Relaxed surfaces of Mn6Pd7Ge5 (Imm2)

Miller indices refer to the conventional cell with roughly a = 6.3 Å, b = 12.3 Å, c = 7.1 Å. A slab's termination, or an adsorbate's site, needn't be the most stable one. Unless it was free, the lattice is the bulk crystal's, which may come from another functional.

A (101) slab (15 Ge, 18 Mn and 21 Pd atoms, net moment 73.5 μB), relaxed in r2SCAN with the first 18 atoms held:
54
Lattice="7.7543 0 0 -1.9374 7.5084 0 0 0 27.3152" pbc="T T F"
Ge 6.523 1.729 11.866
Ge 0.045 6.749 11.866
Mn 6.444 4.425 12.117
Mn 2.675 7.345 12.117
Mn 1.399 1.806 12.49
Pd 4.326 2.583 12.67
Pd 1.42 4.834 12.67
Pd 5.473 7.064 12.742
Ge 3.934 5.079 13.041
Ge 3.284 0.921 14.214
Ge 0.071 3.41 14.214
Mn 5.991 1.372 14.553
Mn -0.168 6.144 14.553
Mn 2.728 3.521 14.825
Pd 5.508 4.109 14.802
Pd 2.602 6.36 14.802
Pd 1.073 1.384 15.296
Pd 5.214 6.73 15.45
Ge 5.359 3.46 7.222
Ge 2.012 6.053 7.222
Mn 3.86 1.161 7.514
Mn 0.159 4.027 7.514
Mn 4.638 5.986 7.719
Pd 2.954 3.813 7.864
Pd 6.653 1.431 7.993
Pd -0.276 6.8 7.993
Ge 1.425 1.839 8.262
Ge 6.417 5.046 9.432
Ge 3.283 7.475 9.432
Mn 4.968 2.719 9.855
Mn 1.392 5.49 9.855
Mn 0.127 0.164 10.09
Pd 2.925 0.706 10.103
Pd -0.048 3.008 10.103
Pd 2.567 3.314 10.633
Pd 4.251 5.487 10.588
Ge 4.46 2.514 16.501
Ge 1.32 4.947 16.501
Mn 3.158 0.145 16.834
Mn -0.648 3.094 16.834
Mn 3.995 5.156 17.192
Pd 5.726 0.552 17.45
Pd -0.896 5.682 17.45
Ge 0.5 0.645 17.521
Pd 2.176 2.809 17.575
Mn 4.326 2.052 19.232
Mn 0.906 4.702 19.232
Pd 2.176 0.129 19.279
Pd -0.419 2.139 19.279
Ge 6.011 4.213 19.381
Ge 2.577 6.873 19.381
Mn 5.255 6.783 19.485
Pd 3.621 4.673 19.716
Pd 2.031 2.622 20.386

A (101) slab (15 Ge, 18 Mn and 21 Pd atoms, net moment 74 μB), relaxed in r2SCAN with the first 18 atoms held:
54
Lattice="7.7543 0 0 -1.9374 7.5084 0 0 0 27.2838" pbc="T T F"
Ge 3.284 0.921 11.866
Ge 0.071 3.41 11.866
Mn 5.991 1.372 12.205
Mn -0.168 6.144 12.205
Mn 2.728 3.521 12.477
Pd 5.508 4.109 12.454
Pd 2.602 6.36 12.454
Pd 1.073 1.384 12.948
Pd 5.214 6.73 13.101
Ge 4.603 2.623 14.243
Ge 1.39 5.112 14.243
Mn 3.247 0.299 14.495
Mn -0.522 3.219 14.495
Mn 4.019 5.188 14.867
Pd 5.978 0.708 15.048
Pd -0.808 5.965 15.048
Pd 2.276 2.938 15.119
Ge 0.738 0.953 15.418
Ge 5.373 0.354 7.249
Ge -1 5.291 7.249
Mn 5.146 2.988 7.549
Mn 1.608 5.73 7.549
Mn 0.29 0.375 7.672
Pd 3.027 0.936 7.986
Pd 0.15 3.165 7.986
Pd 4.434 5.724 8.145
Pd 2.77 3.575 8.314
Ge 6.531 1.715 9.459
Ge 0.029 6.752 9.459
Mn 6.415 4.466 9.834
Mn 2.721 7.328 9.834
Mn 1.465 1.89 10.096
Pd 4.341 2.568 10.319
Pd 1.402 4.845 10.319
Pd 5.505 7.106 10.407
Ge 3.933 5.077 10.609
Ge 5.862 4.189 16.476
Ge 2.592 6.722 16.476
Mn 4.4 1.899 16.954
Mn 0.739 4.735 16.954
Mn 5.319 6.865 17.241
Pd 7.11 2.156 17.302
Pd 0.312 7.423 17.302
Pd 3.686 4.758 17.528
Pd 2.021 2.609 17.787
Mn 5.708 3.63 19.178
Mn 2.089 6.433 19.178
Ge 6.007 0.935 19.32
Ge -0.596 6.05 19.32
Mn 0.812 1.048 19.428
Pd 3.725 1.64 19.581
Pd 0.657 4.017 19.581
Pd 4.715 6.086 19.771
Ge 3.11 4.014 19.917

A (231) slab (25 Ge, 30 Mn and 35 Pd atoms, net moment 123.8 μB), relaxed in r2SCAN with the first 25 atoms held:
90
Lattice="7.7543 0 0 -3.9816 14.99 0 0 0 24.945" pbc="T T F"
Ge 2.558 3.346 10.676
Ge 5.781 5.851 10.704
Ge 4.436 10.852 10.691
Ge -0.079 13.335 10.689
Ge 6.448 1.692 11.874
Pd 0.549 9.131 11.897
Pd 2.282 7.042 11.987
Pd 3.934 1.963 12.226
Pd -3.715 14.702 12.219
Pd -0.972 4.169 12.268
Mn -1.99 12.482 12.398
Mn 3.947 4.867 12.521
Pd -2.062 9.623 12.457
Pd 0.808 11.8 12.46
Mn 2.921 9.788 12.742
Mn 1.203 2.353 12.792
Mn -0.645 6.96 12.782
Mn 1.26 14.489 12.768
Ge 3.134 12.527 13.043
Ge 2.585 0.041 13.071
Ge 1.24 5.042 13.058
Ge 4.479 7.525 13.056
Ge -0.73 10.873 14.241
Pd 5.107 3.321 14.264
Pd 6.84 1.232 14.355
Pd 3.291 5.877 6.924
Ge -3.016 13.712 7.431
Pd 4.933 3.82 7.491
Pd -1.378 11.506 7.551
Pd 1.688 1.114 7.802
Mn 0.511 9.199 7.81
Pd 2.286 13.758 7.786
Ge 4.06 1.579 7.906
Mn 6.649 1.625 7.862
Pd 0.785 6.33 7.939
Mn 2.228 3.803 8.043
Ge -0.459 4.214 8.017
Mn 5.558 6.422 8.046
Pd 3.272 8.405 7.953
Mn 3.71 11.239 8.024
Mn -0.429 14.029 8.045
Ge -2.174 9.231 8.07
Ge 1.012 11.748 8.118
Pd 0.012 0.028 9.571
Ge 1.727 7.734 9.731
Pd 3.443 5.579 9.754
Pd -0.795 7.881 9.794
Pd -2.316 12.877 9.752
Pd 2.112 10.233 9.888
Pd 5.095 0.449 9.978
Pd 0.237 2.712 9.99
Mn 5.207 3.29 10.019
Mn -0.679 10.687 10.131
Mn 2.404 0.654 10.384
Mn 0.663 5.335 10.412
Mn 4.355 8.211 10.43
Mn 2.552 12.858 10.425
Pd 0.821 8.881 14.574
Pd 4.497 11.129 14.623
Pd -0.386 13.36 14.652
Pd 2.512 3.784 14.79
Pd 5.396 5.964 14.775
Mn 2.595 6.624 14.755
Mn -3.209 14.022 14.905
Mn 3.915 1.189 15.081
Mn -0.256 4.003 15.06
Mn -1.947 8.653 15.11
Mn 1.736 11.509 15.113
Ge -0.025 6.696 15.405
Ge 1.238 1.74 15.474
Ge 3.124 9.192 15.471
Ge 1.811 14.272 15.498
Ge 3.971 4.884 16.667
Pd -1.973 12.404 16.696
Pd -0.289 10.275 16.779
Pd 1.458 5.331 16.916
Pd 4.142 7.397 16.912
Pd 2.297 0.061 16.968
Pd 5.537 2.93 17.025
Pd 3.166 12.821 16.981
Mn 7.245 0.734 17.19
Mn 1.367 8.118 17.262
Mn 2.74 2.731 17.41
Mn -1.342 5.575 17.387
Mn 4.617 10.213 17.397
Mn 0.414 13.019 17.402
Ge 4.628 0.686 17.699
Ge 0.184 3.28 17.687
Ge -1.309 8.155 17.695
Ge 2.024 10.694 17.691

A (110) slab (10 Ge, 12 Mn and 14 Pd atoms, net moment 48.7 μB), relaxed in r2SCAN with the first 15 atoms held:
36
Lattice="7.0409 0 0 -3.5204 6.9091 0 0 0 25.0937" pbc="T T F"
Ge 3.51 1.072 10.513
Pd 1.028 0.823 10.571
Mn -0.871 5.439 10.999
Ge 3.512 5.439 10.999
Pd 4.548 3.145 11.426
Ge -0.01 2.896 11.484
Mn 5.657 0.645 12.098
Pd 1.449 4.763 12.298
Mn 2.245 1.986 12.796
Pd -2.493 6.406 13.122
Ge -0.01 6.502 13.359
Mn -0.83 3.968 13.827
Pd 3.58 3.968 13.827
Ge -0.01 1.434 14.294
Pd 4.548 1.53 14.531
Mn 2.315 4.733 7.447
Ge 3.628 2.349 7.816
Pd 1.156 2.362 7.797
Pd 7.001 0 8.03
Mn -0.978 6.895 8.297
Ge -0.074 4.403 8.459
Pd 4.542 4.479 8.87
Mn 5.789 2.006 9.211
Pd 1.433 6.088 9.676
Mn 2.141 3.351 10.003
Mn 2.23 5.955 14.863
Pd 1.436 3.201 15.283
Mn 2.13 0.347 15.55
Pd 4.508 4.815 16.261
Ge -0.101 5.019 16.349
Mn -0.795 2.475 16.662
Ge 3.629 2.536 16.698
Pd 4.559 0.213 17.03
Ge 3.479 6.86 17.26
Mn 2.122 4.56 17.499
Pd 1.555 1.756 17.715

A (211) slab (20 Ge, 24 Mn and 28 Pd atoms, net moment 97.4 μB), relaxed in r2SCAN with the first 29 atoms held:
72
Lattice="7.7543 0 0 -1.2592 12.5575 0 0 0 25.4016" pbc="T T F"
Pd 1.2 0.597 10.632
Ge 2.576 2.674 10.607
Ge 5.831 8.949 10.589
Ge 6.44 0.685 11.067
Mn -0.054 3.132 11.064
Pd 1.965 6.909 11.095
Mn 3.125 9.239 11.074
Pd 4.902 2.637 11.537
Ge 5.789 4.98 11.544
Ge 1.29 11.255 11.526
Pd 0.289 8.971 11.767
Mn 6.388 11.127 12.134
Mn 3.159 4.816 12.15
Pd 3.608 11.681 12.334
Pd 0.232 5.468 12.61
Mn 5.868 7.383 12.791
Mn 2.789 1.102 12.869
Pd 0.018 1.209 13.181
Ge 1.274 3.347 13.415
Ge 4.513 9.63 13.432
Pd 3.137 7.554 13.458
Pd 5.161 1.308 13.92
Mn 6.321 3.638 13.899
Ge 0.623 7.641 13.893
Mn 1.883 10.088 13.89
Ge 4.487 5.654 14.352
Pd -0.915 9.593 14.363
Ge -0.028 11.937 14.369
Pd 3.485 3.369 14.592
Mn 0.654 6.215 7.52
Mn 3.988 12.501 7.527
Ge 3.738 2.172 7.881
Pd 5.698 6.273 7.944
Ge -0.807 8.423 7.911
Pd 1.335 12.55 7.894
Pd 6.448 12.503 8.117
Ge 3.142 6.371 8.329
Mn 1.093 2.264 8.361
Mn 4.399 8.696 8.35
Ge 7.041 4.265 8.527
Ge 2.578 10.56 8.582
Pd 1.582 8.349 8.749
Pd 6.064 2.038 8.955
Mn 4.4 4.218 9.267
Mn -0.068 10.502 9.315
Pd 1.61 4.694 9.5
Pd 4.778 11.081 9.758
Mn 3.957 0.436 10.083
Mn -0.429 6.673 10.131
Pd 4.573 6.809 10.436
Mn 1.823 5.485 14.939
Mn 5.074 11.796 14.969
Pd 6.81 6.085 15.218
Pd 2.193 12.397 15.384
Mn 1.282 1.769 15.611
Mn 4.736 8.077 15.719
Pd 1.99 8.055 16.033
Pd 6.346 1.882 16.326
Ge -0.099 3.95 16.41
Ge 3.092 10.214 16.449
Mn 5.061 4.417 16.659
Ge 3.913 2.089 16.773
Pd -0.57 8.393 16.778
Mn 0.474 10.759 16.756
Pd 2.285 3.975 17.104
Pd 5.456 10.383 17.159
Ge 3.186 6.273 17.317
Ge 7.65 0.078 17.397
Mn 0.54 6.208 17.499
Mn 3.727 12.419 17.591
Pd 2.235 0.644 17.798
Pd 5.505 6.648 17.824

A (100) slab (20 Ge, 24 Mn and 28 Pd atoms, net moment 96.4 μB), relaxed in r2SCAN with the first 28 atoms held:
72
Lattice="7.0409 0 0 0 12.2599 0 0 0 27.0297" pbc="T T F"
Pd 4.97 0 11.792
Pd 1.028 1.838 11.765
Pd 1.028 10.422 11.765
Ge 3.51 2.032 11.931
Ge 7.031 4.098 11.911
Ge 7.031 8.162 11.911
Ge 3.51 10.228 11.931
Pd 4.548 4.292 12.077
Pd 1.449 6.13 12.051
Pd 4.548 7.968 12.077
Pd 0.06 0 13.515
Mn 2.691 0 13.515
Mn 5.766 2.234 13.515
Mn 2.136 3.746 13.515
Ge 3.512 6.13 13.515
Mn 6.17 6.13 13.515
Mn 2.136 8.514 13.515
Mn 5.766 10.026 13.515
Pd 4.548 4.292 14.952
Pd 1.449 6.13 14.979
Pd 4.548 7.968 14.952
Ge 3.51 2.032 15.099
Ge 7.031 4.098 15.118
Ge 7.031 8.162 15.118
Ge 3.51 10.228 15.099
Pd 4.97 0 15.238
Pd 1.028 1.838 15.265
Pd 1.028 10.422 15.265
Pd 0.013 0 6.826
Mn 2.541 0 7.383
Mn 5.797 2.136 7.467
Mn 5.797 10.123 7.467
Ge 3.443 2.109 8.472
Ge 3.443 10.151 8.472
Ge 0.094 4.071 8.687
Ge 0.094 8.189 8.687
Pd 4.68 4.226 8.85
Pd 4.68 8.034 8.85
Pd 4.991 0 8.854
Pd 0.987 1.72 8.855
Pd 1.344 6.13 8.934
Pd 0.987 10.54 8.855
Mn 2.721 0 10.309
Mn 2.267 3.812 10.254
Mn 6.157 6.13 10.277
Mn 2.267 8.448 10.254
Ge 7.036 0 10.433
Mn 5.643 2.339 10.371
Pd 3.564 6.13 10.36
Mn 5.643 9.921 10.371
Ge 0.029 0 16.671
Mn 2.698 0 16.743
Mn 5.654 2.367 16.721
Mn 2.225 3.885 16.66
Mn 6.164 6.13 16.664
Mn 2.225 8.375 16.66
Mn 5.654 9.893 16.721
Pd 3.539 6.13 16.806
Pd 5.049 0 18.085
Pd 1.059 1.813 18.091
Pd 1.059 10.447 18.091
Ge 3.514 1.918 18.339
Ge 3.514 10.342 18.339
Pd 4.544 4.15 18.404
Pd 1.234 6.13 18.38
Pd 4.544 8.11 18.404
Ge 6.956 3.957 18.456
Ge 6.956 8.303 18.456
Mn 2.202 3.865 19.537
Mn 2.202 8.395 19.537
Ge 3.445 6.13 19.582
Mn 5.974 6.13 19.566
